Relaxed structures from a DFT study of Os on Cu's site at the intrinsic stacking fault on (111) in Cu (Fm-3m)

They can include metastable forms and reference structures, such as a clean host or a free molecule. Learned potentials proposed many of the starting structures, and made any amorphous part.

A guest at one site (Cu131Os), relaxed in r2SCAN:
132
Lattice="7.5852 -4.3793 0 0 8.7586 0 0 0 22.7193" pbc="T T T"
Cu 7.584 -2.919 2.055
Cu 3.791 -0.729 2.053
Cu 6.321 -0.729 2.056
Cu 2.53 1.461 2.055
Cu 5.057 1.459 2.056
Cu 7.584 1.46 2.056
Cu 1.264 3.647 2.053
Cu 3.792 3.65 2.056
Cu 6.323 3.65 2.053
Cu 2.529 5.839 2.056
Cu 5.056 5.838 2.056
Cu 1.264 8.027 2.055
Cu 6.32 -3.649 4.116
Cu 2.529 -1.46 4.116
Cu 5.054 -1.458 4.114
Cu 1.264 0.73 4.108
Cu 3.793 0.73 4.116
Cu 6.321 0.73 4.123
Cu 0 2.92 4.116
Cu 2.529 2.92 4.116
Cu 5.059 2.921 4.114
Cu 1.264 5.106 4.114
Cu 3.793 5.109 4.123
Cu 0 7.298 4.116
Cu 3.788 -2.187 6.184
Cu 6.315 -2.186 6.175
Cu -0.001 0 6.17
Cu 2.529 0 6.17
Cu 5.053 0.003 6.184
Cu 1.264 2.19 6.17
Cu 3.799 2.193 6.175
Cu 6.325 2.192 6.184
Cu 0 4.374 6.184
Cu 2.529 4.374 6.184
Cu 5.061 4.382 6.184
Cu 1.264 6.562 6.175
Cu 5.049 -2.913 8.245
Cu 7.573 -2.912 8.219
Cu 3.788 -0.727 8.248
Cu 6.312 -0.726 8.245
Cu 2.541 1.467 8.219
Cu 5.065 1.466 8.245
Cu 1.264 3.645 8.248
Cu 3.802 3.653 8.245
Cu 6.325 3.652 8.248
Cu 0.001 5.829 8.245
Cu 2.527 5.829 8.245
Cu 1.264 8.014 8.219
Cu 5.042 -1.451 10.319
Cu 7.562 -1.444 10.319
Os 1.264 0.73 10.311
Cu 3.818 0.743 10.319
Cu 6.321 0.73 10.32
Cu 2.552 2.935 10.319
Cu 5.071 2.928 10.319
Cu 7.583 2.891 10.319
Cu 1.264 5.092 10.319
Cu 3.793 5.109 10.32
Cu 6.296 5.122 10.319
Cu 2.53 7.271 10.319
Cu 5.051 -2.916 12.399
Cu 7.577 -2.915 12.417
Cu 3.792 -0.729 12.397
Cu 6.315 -0.727 12.399
Cu 2.536 1.464 12.417
Cu 5.062 1.464 12.399
Cu 1.264 3.649 12.397
Cu 6.322 3.65 12.397
Cu 3.799 3.652 12.399
Cu 0.001 5.832 12.399
Cu 2.528 5.832 12.399
Cu 1.264 8.019 12.417
Cu 5.054 -1.458 14.461
Cu 7.582 -1.457 14.472
Cu 1.264 0.73 14.472
Cu 3.797 0.731 14.472
Cu 6.321 0.73 14.463
Cu 2.532 2.922 14.472
Cu 5.059 2.921 14.461
Cu 7.584 2.915 14.472
Cu 1.264 5.106 14.461
Cu 3.793 5.109 14.463
Cu 6.317 5.111 14.472
Cu 2.529 7.294 14.472
Cu 3.797 -2.191 16.528
Cu 6.321 -2.19 16.531
Cu -0.001 0 16.53
Cu 2.529 0 16.53
Cu 5.06 -0.003 16.528
Cu 1.264 2.19 16.53
Cu 3.792 2.189 16.531
Cu 6.316 2.188 16.528
Cu 0.001 4.384 16.528
Cu 2.528 4.384 16.528
Cu 5.053 4.376 16.528
Cu 1.264 6.569 16.531
Cu 1.264 -0.731 18.591
Cu 3.793 -0.73 18.588
Cu 6.323 -0.729 18.591
Cu -0.001 1.46 18.591
Cu 2.529 1.46 18.591
Cu 5.056 1.457 18.591
Cu 7.583 1.462 18.591
Cu 1.264 3.65 18.588
Cu 6.321 3.649 18.588
Cu 3.79 3.65 18.591
Cu 2.53 5.841 18.591
Cu 5.057 5.837 18.591
Cu 5.057 -1.46 20.648
Cu 1.264 0.73 20.65
Cu 5.056 2.919 20.648
Cu 1.264 5.11 20.648
Cu 6.322 -3.651 20.654
Cu 2.529 -1.458 20.654
Cu 3.791 0.729 20.654
Cu 6.321 0.73 20.653
Cu 0.002 2.919 20.654
Cu 2.527 2.919 20.654
Cu 3.793 5.109 20.653
Cu 0 7.3 20.654
Cu 3.794 -2.19 22.713
Cu 6.32 -2.189 22.712
Cu 0.001 0.001 22.714
Cu 2.527 0.001 22.714
Cu 5.058 -0.001 22.713
Cu 1.264 2.188 22.714
Cu 3.793 2.19 22.712
Cu 6.319 2.19 22.713
Cu 0.001 4.381 22.713
Cu 2.528 4.381 22.713
Cu 5.056 4.378 22.713
Cu 1.264 6.568 22.712

A guest at one site (Cu131Os), relaxed in r2SCAN:
132
Lattice="7.5852 -4.3793 0 0 8.7586 0 0 0 22.7193" pbc="T T T"
Cu 2.528 1.46 2.047
Cu 5.057 -2.92 2.057
Cu 1.264 -0.73 2.053
Cu 3.793 -0.73 2.053
Cu 6.319 -0.728 2.05
Cu 0 1.46 2.053
Cu 5.057 1.46 2.053
Cu 1.264 3.65 2.053
Cu 3.793 3.65 2.053
Cu 6.323 3.651 2.05
Cu 0 5.839 2.057
Cu 2.528 5.836 2.05
Cu 6.324 -3.647 4.118
Cu 5.053 -1.459 4.118
Cu 7.58 -1.457 4.112
Cu 1.264 0.73 4.109
Cu 3.793 0.73 4.109
Cu 6.318 0.732 4.118
Cu 2.528 2.92 4.109
Cu 5.062 2.923 4.112
Cu 1.263 5.105 4.118
Cu 3.793 5.105 4.118
Cu 0.004 7.3 4.118
Cu 2.528 7.293 4.112
Cu 6.314 -2.186 6.182
Cu -0.001 0 6.182
Cu 2.528 -0.016 6.161
Cu 5.057 0 6.182
Cu 7.579 0.004 6.182
Cu 1.251 2.197 6.161
Cu 3.806 2.197 6.161
Cu 6.328 2.193 6.182
Cu 2.528 4.38 6.182
Cu 5.063 4.383 6.182
Cu 1.264 6.562 6.182
Cu 3.793 6.562 6.182
Os 2.528 1.46 8.247
Cu 5.057 -2.92 8.251
Cu 7.561 -2.918 8.251
Cu 3.804 -0.752 8.251
Cu 6.319 -0.729 8.251
Cu 5.081 1.461 8.251
Cu 1.251 3.67 8.251
Cu 3.806 3.67 8.251
Cu 6.323 3.651 8.251
Cu 0 5.839 8.251
Cu 2.528 5.837 8.251
Cu 1.253 8.007 8.251
Cu 5.061 -1.463 10.324
Cu 7.582 -1.458 10.326
Cu 1.254 0.724 10.341
Cu 3.803 0.724 10.341
Cu 6.326 0.728 10.324
Cu 2.528 2.931 10.341
Cu 5.06 2.921 10.326
Cu 7.581 2.916 10.324
Cu 1.264 5.115 10.324
Cu 3.793 5.115 10.324
Cu 6.316 5.107 10.324
Cu 2.528 7.295 10.326
Cu 5.057 -2.92 12.397
Cu 7.581 -2.92 12.405
Cu 3.795 -0.733 12.405
Cu 6.321 -0.73 12.393
Cu 2.528 1.46 12.402
Cu 5.061 1.459 12.405
Cu 6.321 3.649 12.393
Cu 1.263 3.653 12.405
Cu 3.794 3.653 12.405
Cu 0 5.839 12.397
Cu 2.528 5.839 12.393
Cu 1.261 8.026 12.405
Cu 5.061 -1.462 14.467
Cu 7.584 -1.459 14.464
Cu 1.265 0.73 14.465
Cu 3.792 0.73 14.465
Cu 6.325 0.727 14.467
Cu 2.528 2.919 14.465
Cu 5.058 2.92 14.464
Cu 7.581 2.918 14.467
Cu 1.265 5.114 14.467
Cu 3.792 5.114 14.467
Cu 6.317 5.107 14.467
Cu 2.528 7.298 14.464
Cu 3.794 -2.188 16.528
Cu 6.322 -2.192 16.528
Cu 0 0 16.523
Cu 2.528 -0.001 16.525
Cu 5.057 0 16.523
Cu 1.263 2.19 16.525
Cu 3.793 2.19 16.525
Cu 6.32 2.187 16.528
Cu 0.003 4.379 16.528
Cu 2.528 4.379 16.523
Cu 5.054 4.379 16.528
Cu 1.263 6.571 16.528
Cu 5.057 -2.92 18.589
Cu 1.264 -0.728 18.589
Cu 3.793 -0.728 18.589
Cu 6.32 -0.73 18.584
Cu 0.001 1.459 18.589
Cu 2.528 1.46 18.584
Cu 5.056 1.459 18.589
Cu 1.266 3.649 18.589
Cu 3.791 3.649 18.589
Cu 6.321 3.65 18.584
Cu 0 5.839 18.589
Cu 2.528 5.839 18.584
Cu 5.058 -1.459 20.649
Cu 7.584 -1.459 20.648
Cu 1.266 0.731 20.649
Cu 3.791 0.731 20.649
Cu 6.321 0.728 20.649
Cu 2.528 2.918 20.649
Cu 5.058 2.92 20.648
Cu 7.584 2.92 20.649
Cu 1.265 5.11 20.649
Cu 3.791 5.11 20.649
Cu 6.321 5.108 20.649
Cu 2.528 7.297 20.648
Cu 3.793 -2.189 22.711
Cu 6.321 -2.19 22.711
Cu 0.001 0.001 22.708
Cu 2.528 -0.001 22.71
Cu 5.055 0.001 22.708
Cu 1.263 2.19 22.71
Cu 3.794 2.19 22.71
Cu 6.321 2.189 22.711
Cu 0.001 4.38 22.711
Cu 2.528 4.378 22.708
Cu 5.056 4.38 22.711
Cu 1.263 6.569 22.711

A guest at one site (Cu131Os), relaxed in r2SCAN:
132
Lattice="7.5852 -4.3793 0 0 8.7586 0 0 0 22.7193" pbc="T T T"
Cu 5.051 -2.916 2.048
Cu 1.265 -0.73 2.046
Cu 0 1.46 2.046
Cu 2.534 1.463 2.048
Cu 6.321 3.649 2.046
Cu 0 5.833 2.048
Cu 3.79 -0.727 2.054
Cu 6.32 -0.734 2.054
Cu 5.06 1.461 2.054
Cu 1.265 3.646 2.054
Cu 3.795 3.652 2.054
Cu 2.525 5.84 2.054
Cu 6.308 -3.642 4.098
Cu 2.529 -1.46 4.117
Cu 5.05 -1.456 4.117
Cu 1.278 0.738 4.098
Cu 3.799 0.733 4.117
Cu 6.321 0.722 4.117
Cu 0 2.92 4.117
Cu 2.535 2.924 4.117
Cu 5.056 2.919 4.117
Cu 1.265 5.102 4.117
Cu 3.786 5.113 4.117
Cu 0 7.283 4.098
Cu 3.792 -2.189 6.188
Cu 6.308 -2.168 6.188
Os 0 0 6.186
Cu 2.553 0 6.188
Cu 5.057 0 6.188
Cu 1.277 2.211 6.188
Cu 3.793 2.19 6.188
Cu 6.309 2.168 6.188
Cu 0 4.379 6.188
Cu 2.528 4.379 6.188
Cu 5.032 4.38 6.188
Cu 1.276 6.547 6.188
Cu 5.055 -2.919 8.258
Cu 1.277 -0.737 8.275
Cu 3.799 -0.733 8.257
Cu 6.32 -0.723 8.257
Cu 0 1.474 8.275
Cu 2.53 1.461 8.258
Cu 5.051 1.456 8.257
Cu 3.786 3.646 8.257
Cu 6.308 3.642 8.275
Cu 1.265 3.656 8.257
Cu 0 5.837 8.258
Cu 2.534 5.835 8.257
Cu 6.321 -3.649 10.33
Cu 2.533 -1.462 10.329
Cu 5.06 -1.461 10.324
Cu 1.265 0.73 10.33
Cu 3.79 0.728 10.324
Cu 6.321 0.733 10.324
Cu 0 2.924 10.329
Cu 2.526 2.918 10.324
Cu 5.053 2.917 10.329
Cu 1.265 5.112 10.324
Cu 3.795 5.107 10.324
Cu 0 7.298 10.33
Cu 5.055 -2.919 12.399
Cu 1.264 -0.73 12.398
Cu 3.796 -0.732 12.398
Cu 6.321 -0.726 12.398
Cu 0 1.459 12.398
Cu 2.53 1.461 12.399
Cu 5.054 1.458 12.398
Cu 3.789 3.648 12.398
Cu 6.321 3.65 12.398
Cu 1.264 3.653 12.398
Cu 0 5.837 12.399
Cu 2.532 5.837 12.398
Cu 6.32 -3.649 14.463
Cu 2.528 -1.46 14.459
Cu 5.059 -1.459 14.465
Cu 1.265 0.731 14.463
Cu 3.792 0.727 14.465
Cu 6.319 0.732 14.465
Cu 0 2.919 14.459
Cu 2.526 2.92 14.465
Cu 5.057 2.92 14.459
Cu 1.266 5.111 14.465
Cu 3.793 5.107 14.465
Cu 0 7.297 14.463
Cu 3.792 -2.189 16.52
Cu 6.322 -2.19 16.525
Cu 0 0 16.52
Cu 2.527 -0.001 16.525
Cu 5.057 0 16.526
Cu 1.263 2.189 16.525
Cu 3.793 2.19 16.52
Cu 6.321 2.191 16.525
Cu 0 4.379 16.52
Cu 2.528 4.379 16.526
Cu 5.058 4.378 16.525
Cu 1.264 6.57 16.525
Cu 5.056 -2.919 18.584
Cu 1.263 -0.729 18.585
Cu 3.793 -0.731 18.585
Cu 6.322 -0.729 18.585
Cu 0 1.458 18.585
Cu 2.529 1.46 18.584
Cu 5.055 1.46 18.585
Cu 3.792 3.648 18.585
Cu 1.263 3.651 18.585
Cu 6.323 3.65 18.585
Cu 0 5.838 18.584
Cu 2.53 5.839 18.585
Cu 6.32 -3.649 20.646
Cu 2.527 -1.459 20.644
Cu 5.057 -1.459 20.647
Cu 1.265 0.731 20.646
Cu 3.793 0.729 20.647
Cu 6.32 0.73 20.647
Cu 0 2.918 20.644
Cu 2.528 2.92 20.647
Cu 5.058 2.92 20.644
Cu 1.265 5.11 20.647
Cu 3.792 5.108 20.647
Cu 0 7.298 20.646
Cu 3.79 -2.188 22.705
Cu 6.321 -2.189 22.708
Cu 0 0 22.702
Cu 2.529 0 22.708
Cu 5.057 0 22.712
Cu 1.264 2.19 22.708
Cu 3.795 2.191 22.705
Cu 6.321 2.189 22.708
Cu 0 4.377 22.705
Cu 2.528 4.379 22.712
Cu 5.057 4.379 22.708
Cu 1.264 6.569 22.708

A guest at one site (Cu131Os), relaxed in r2SCAN:
132
Lattice="7.5852 -4.3793 0 0 8.7586 0 0 0 22.7193" pbc="T T T"
Cu 5.057 -2.92 2.059
Cu 7.56 -2.92 2.059
Cu 3.805 -0.751 2.059
Cu 6.321 -0.73 2.059
Os 2.528 1.46 2.059
Cu 5.082 1.46 2.059
Cu 6.321 3.649 2.059
Cu 1.252 3.671 2.059
Cu 3.805 3.671 2.059
Cu 0 5.839 2.059
Cu 2.528 5.839 2.059
Cu 1.252 8.007 2.059
Cu 2.528 -1.46 4.129
Cu 5.063 -1.464 4.129
Cu 1.251 0.722 4.148
Cu 3.806 0.722 4.148
Cu 6.328 0.726 4.129
Cu -0.001 2.92 4.129
Cu 2.528 2.935 4.148
Cu 5.057 2.92 4.129
Cu 7.579 2.915 4.129
Cu 1.264 5.117 4.129
Cu 3.793 5.117 4.129
Cu 6.314 5.106 4.129
Cu 3.793 -2.186 6.192
Cu 6.324 -2.192 6.192
Cu 2.528 0 6.2
Cu 5.062 -0.003 6.198
Cu 1.264 2.19 6.2
Cu 3.793 2.19 6.2
Cu 6.318 2.187 6.192
Cu 0.004 4.378 6.192
Cu 2.528 4.385 6.198
Cu 5.053 4.378 6.192
Cu 7.58 4.376 6.198
Cu 1.263 6.573 6.192
Cu 5.057 -2.92 8.252
Cu 1.264 -0.73 8.256
Cu 3.793 -0.73 8.256
Cu 6.323 -0.731 8.259
Cu 0 1.46 8.256
Cu 2.528 1.46 8.262
Cu 5.057 1.46 8.256
Cu 1.264 3.65 8.256
Cu 3.793 3.65 8.256
Cu 6.319 3.648 8.259
Cu 0 5.839 8.252
Cu 2.528 5.841 8.259
Cu 6.321 -3.649 10.321
Cu 2.528 -1.458 10.324
Cu 5.056 -1.46 10.321
Cu 1.263 0.729 10.322
Cu 3.794 0.729 10.322
Cu 6.321 0.731 10.321
Cu 0.001 2.919 10.324
Cu 2.528 2.921 10.322
Cu 5.055 2.919 10.324
Cu 1.263 5.109 10.321
Cu 3.793 5.109 10.321
Cu 0.001 7.298 10.321
Cu 5.057 -2.92 12.394
Cu 1.264 -0.729 12.395
Cu 3.793 -0.729 12.395
Cu 6.32 -0.729 12.389
Cu 0 1.459 12.395
Cu 2.528 1.46 12.39
Cu 5.056 1.459 12.395
Cu 1.265 3.649 12.395
Cu 3.792 3.649 12.395
Cu 6.322 3.65 12.389
Cu 0 5.839 12.394
Cu 2.528 5.838 12.389
Cu 5.058 -1.46 14.458
Cu 7.584 -1.459 14.457
Cu 1.266 0.731 14.459
Cu 3.791 0.731 14.459
Cu 6.322 0.728 14.458
Cu 2.528 2.918 14.459
Cu 5.058 2.92 14.457
Cu 7.584 2.92 14.458
Cu 1.265 5.111 14.458
Cu 3.792 5.111 14.458
Cu 6.32 5.108 14.458
Cu 2.528 7.298 14.457
Cu 3.793 -2.189 16.52
Cu 6.321 -2.191 16.52
Cu 0.001 0.001 16.517
Cu 2.528 -0.001 16.519
Cu 5.056 0.001 16.517
Cu 1.263 2.19 16.519
Cu 3.794 2.19 16.519
Cu 6.321 2.189 16.52
Cu 0.001 4.38 16.52
Cu 2.528 4.378 16.517
Cu 5.056 4.38 16.52
Cu 1.263 6.569 16.52
Cu 5.057 -2.92 18.584
Cu 1.264 -0.73 18.581
Cu 3.793 -0.73 18.581
Cu 6.319 -0.729 18.577
Cu 0 1.46 18.581
Cu 2.528 1.46 18.575
Cu 5.057 1.46 18.581
Cu 1.264 3.65 18.581
Cu 3.793 3.65 18.581
Cu 6.323 3.651 18.577
Cu 0 5.839 18.584
Cu 2.528 5.837 18.577
Cu 6.324 -3.647 20.645
Cu 5.053 -1.459 20.645
Cu 7.58 -1.457 20.639
Cu 1.264 0.73 20.637
Cu 3.793 0.73 20.637
Cu 6.318 0.732 20.645
Cu 2.528 2.92 20.637
Cu 5.062 2.922 20.639
Cu 1.263 5.105 20.645
Cu 3.793 5.105 20.645
Cu 0.004 7.3 20.645
Cu 2.528 7.293 20.639
Cu 6.314 -2.186 22.708
Cu 0 0 22.708
Cu 2.528 -0.015 22.69
Cu 5.057 0 22.708
Cu 7.579 0.004 22.708
Cu 1.251 2.197 22.69
Cu 3.806 2.197 22.69
Cu 6.328 2.193 22.708
Cu 2.528 4.38 22.708
Cu 5.063 4.383 22.708
Cu 1.264 6.561 22.708
Cu 3.793 6.561 22.708

A guest at one site (Cu131Os), relaxed in r2SCAN:
132
Lattice="7.5852 -4.3793 0 0 8.7586 0 0 0 22.7193" pbc="T T T"
Cu 5.056 -2.919 2.065
Cu 1.277 -0.737 2.084
Cu 3.799 -0.733 2.065
Cu 6.321 -0.722 2.065
Cu 0 1.475 2.084
Cu 2.529 1.46 2.065
Cu 5.05 1.456 2.065
Cu 3.786 3.646 2.065
Cu 6.308 3.642 2.084
Cu 1.264 3.657 2.065
Cu 0 5.839 2.065
Cu 2.535 5.835 2.065
Cu 6.321 -3.649 4.136
Cu 2.533 -1.463 4.134
Cu 5.06 -1.461 4.129
Cu 1.264 0.73 4.136
Cu 3.79 0.727 4.129
Cu 6.32 0.734 4.129
Cu 0 2.925 4.134
Cu 2.525 2.918 4.129
Cu 5.052 2.917 4.134
Cu 1.265 5.113 4.129
Cu 3.795 5.107 4.129
Cu 0 7.298 4.136
Cu 3.795 -2.191 6.196
Cu 6.321 -2.189 6.193
Cu 0 0 6.199
Cu 2.529 0 6.193
Cu 5.057 0 6.189
Cu 1.264 2.19 6.193
Cu 3.791 2.188 6.196
Cu 6.321 2.19 6.193
Cu 0 4.382 6.196
Cu 2.528 4.379 6.189
Cu 5.057 4.379 6.193
Cu 1.264 6.569 6.193
Cu 5.058 -2.92 8.256
Cu 1.265 -0.73 8.254
Cu 3.793 -0.729 8.253
Cu 6.32 -0.73 8.253
Cu 0 1.461 8.254
Cu 2.527 1.459 8.256
Cu 5.057 1.459 8.253
Cu 1.265 3.649 8.253
Cu 6.32 3.649 8.254
Cu 3.792 3.65 8.253
Cu 0 5.841 8.256
Cu 2.528 5.839 8.253
Cu 6.322 -3.65 10.319
Cu 2.529 -1.46 10.32
Cu 5.056 -1.46 10.319
Cu 1.263 0.729 10.319
Cu 3.793 0.731 10.319
Cu 6.322 0.729 10.319
Cu 0 2.92 10.32
Cu 2.53 2.919 10.319
Cu 5.056 2.919 10.32
Cu 1.263 5.108 10.319
Cu 3.792 5.11 10.319
Cu 0 7.3 10.319
Cu 5.056 -2.919 12.39
Cu 1.263 -0.729 12.39
Cu 3.793 -0.731 12.39
Cu 6.322 -0.729 12.39
Cu 0 1.459 12.39
Cu 2.529 1.46 12.39
Cu 5.056 1.46 12.39
Cu 3.792 3.648 12.39
Cu 1.263 3.65 12.39
Cu 6.322 3.65 12.39
Cu 0 5.838 12.39
Cu 2.53 5.839 12.39
Cu 6.32 -3.649 14.455
Cu 2.527 -1.459 14.454
Cu 5.057 -1.459 14.456
Cu 1.265 0.73 14.455
Cu 3.793 0.729 14.456
Cu 6.32 0.73 14.456
Cu 0 2.918 14.454
Cu 2.528 2.92 14.456
Cu 5.058 2.92 14.454
Cu 1.265 5.11 14.456
Cu 3.792 5.108 14.456
Cu 0 7.298 14.455
Cu 3.791 -2.188 16.513
Cu 6.321 -2.19 16.517
Cu 0 0 16.511
Cu 2.529 0 16.517
Cu 5.057 0 16.52
Cu 1.264 2.19 16.517
Cu 3.795 2.191 16.513
Cu 6.321 2.189 16.517
Cu 0 4.377 16.513
Cu 2.528 4.379 16.52
Cu 5.057 4.379 16.517
Cu 1.264 6.569 16.517
Cu 5.052 -2.917 18.575
Cu 1.264 -0.73 18.573
Cu 3.79 -0.727 18.581
Cu 6.32 -0.734 18.581
Cu 0 1.46 18.573
Cu 2.533 1.463 18.575
Cu 5.06 1.461 18.581
Cu 1.265 3.646 18.581
Cu 6.321 3.649 18.573
Cu 3.795 3.652 18.581
Cu 0 5.833 18.575
Cu 2.525 5.84 18.581
Cu 6.308 -3.642 20.626
Cu 2.529 -1.46 20.644
Cu 5.05 -1.456 20.644
Cu 1.277 0.737 20.626
Cu 3.799 0.733 20.644
Cu 6.321 0.722 20.644
Cu 0 2.92 20.644
Cu 2.535 2.924 20.644
Cu 5.056 2.919 20.644
Cu 1.264 5.102 20.644
Cu 3.786 5.113 20.644
Cu 0 7.284 20.626
Cu 3.793 -2.19 22.714
Cu 6.309 -2.168 22.714
Os 0 0 22.714
Cu 2.553 0 22.714
Cu 5.057 0 22.714
Cu 1.277 2.211 22.714
Cu 3.793 2.19 22.714
Cu 6.309 2.168 22.714
Cu 0 4.379 22.714
Cu 2.528 4.379 22.714
Cu 5.032 4.379 22.714
Cu 1.277 6.547 22.714
